Relaxed structures: Zn0.1875Cd0.8125Se/Zn0.375Mg0.625Se0.875Te0.125 on Zn0.375Cd0.625Se(001)

Each layer is strained to the substrate's lattice, and an alloy is one quasirandom cell.

Bulk Zn0.375Mg0.625Se0.875Te0.125, strained in its (001) plane (10 Mg, 14 Se, 2 Te and 6 Zn atoms), relaxed in r2SCAN+rVV10:
32
Lattice="8.4004 0 0 0 8.4004 0 0 0 11.6331" pbc="T T T"
Zn 4.209 0.038 0.715
Zn 8.393 0.026 0.712
Mg 4.221 4.168 0.736
Zn 8.396 4.169 0.723
Se 6.303 0.029 2.046
Se 2.096 0.027 2.05
Se 2.032 4.207 2.124
Se 6.377 4.197 2.127
Mg 6.327 2.088 3.541
Mg 6.314 6.345 3.524
Mg 2.051 2.096 3.581
Mg 2.051 6.346 3.581
Se 4.218 2.103 4.97
Se 4.219 6.303 5.003
Se 8.36 2.022 5.081
Se 8.348 6.368 5.101
Mg 4.335 0.026 6.456
Zn 8.31 0.009 6.527
Mg 4.328 4.178 6.461
Mg 8.275 4.174 6.498
Te 2.056 0.026 8.011
Se 6.36 0.052 8.04
Te 2.111 4.15 8.077
Se 6.292 4.128 8.112
Zn 6.325 2.064 9.504
Mg 6.314 6.309 9.502
Zn 2.081 2.065 9.63
Mg 2.094 6.309 9.725
Se 4.233 2.032 10.9
Se 8.373 2.096 10.96
Se 4.261 6.36 11.036
Se 8.348 6.295 11.076

A superlattice of the two layers (20 Cd, 15 Mg, 46 Se, 2 Te and 13 Zn atoms), relaxed in r2SCAN:
96
Lattice="8.4004 0 0 0 8.4004 0 0 0 35.8925" pbc="T T T"
Cd 0.008 4.214 0.658
Cd 4.197 4.21 0.715
Zn 0.006 8.396 0.706
Cd 4.196 8.391 0.732
Se 1.971 8.397 2.183
Se 6.429 8.398 2.174
Se 2.077 4.205 2.281
Se 6.326 4.205 2.27
Cd 2.016 2.073 3.828
Cd 6.383 2.073 3.82
Cd 2.016 6.329 3.835
Cd 6.384 6.329 3.826
Se 4.201 2.092 5.298
Se 4.202 6.309 5.303
Se 8.398 2.099 5.546
Se 8.398 6.302 5.551
Zn 0 0.001 6.885
Cd 4.2 0.002 6.887
Zn 0 4.2 6.893
Cd 4.201 4.199 6.885
Se 1.986 0.001 8.325
Se 6.415 0.001 8.324
Se 1.982 4.2 8.348
Se 6.419 4.2 8.347
Cd 2.028 2.087 9.939
Cd 6.372 2.087 9.937
Cd 2.028 6.314 9.939
Cd 6.372 6.314 9.937
Se 4.201 2.105 11.436
Se 4.201 6.296 11.436
Se 8.399 1.996 11.633
Se 8.399 6.405 11.632
Cd 4.204 0.001 13.034
Cd 4.203 4.2 13.04
Zn 8.398 0.001 13.073
Cd 8.396 4.2 13.093
Se 1.995 0 14.507
Se 6.405 0 14.519
Se 2.117 4.201 14.65
Se 6.281 4.201 14.663
Cd 2.07 2.052 16.172
Cd 6.323 2.052 16.191
Cd 2.071 6.35 16.175
Cd 6.323 6.35 16.194
Se 4.188 6.378 17.748
Se 4.187 2.024 17.752
Se 0.006 2.099 17.825
Se 0.006 6.304 17.819
Mg 4.177 4.204 19.125
Zn 0.011 8.398 19.147
Zn 4.182 8.399 19.141
Zn 0.009 4.202 19.155
Se 6.294 8.393 20.449
Se 6.35 4.212 20.509
Se 2.097 8.392 20.508
Se 2.034 4.213 20.57
Mg 6.32 2.081 21.921
Mg 2.062 2.082 22.003
Mg 2.063 6.325 22.041
Mg 6.317 6.325 21.954
Se 4.229 2.108 23.381
Se 4.232 6.299 23.437
Se 8.35 2.031 23.47
Se 8.346 6.365 23.52
Mg 4.327 0.03 24.868
Zn 8.299 0.021 24.927
Mg 4.319 4.176 24.889
Mg 8.28 4.174 24.903
Te 2.047 0.033 26.416
Se 6.353 0.058 26.439
Se 6.297 4.142 26.511
Te 2.103 4.169 26.494
Zn 6.324 2.076 27.898
Mg 6.323 6.32 27.904
Zn 2.078 2.075 28.035
Mg 2.087 6.328 28.15
Se 4.238 2.042 29.3
Se 8.365 2.101 29.362
Se 4.269 6.358 29.438
Se 8.338 6.298 29.491
Zn 4.229 0.045 30.746
Zn 8.38 0.035 30.756
Mg 4.229 4.166 30.781
Zn 8.379 4.165 30.774
Se 2.104 0.026 32.058
Se 6.303 0.032 32.117
Se 2.034 4.185 32.147
Se 6.372 4.181 32.207
Mg 2.066 2.073 33.604
Mg 6.333 2.074 33.648
Mg 2.065 6.338 33.565
Mg 6.332 6.339 33.597
Se 4.187 2.097 35.028
Se 4.189 6.305 34.995
Se 0.013 1.975 35.132
Se 0.009 6.435 35.1
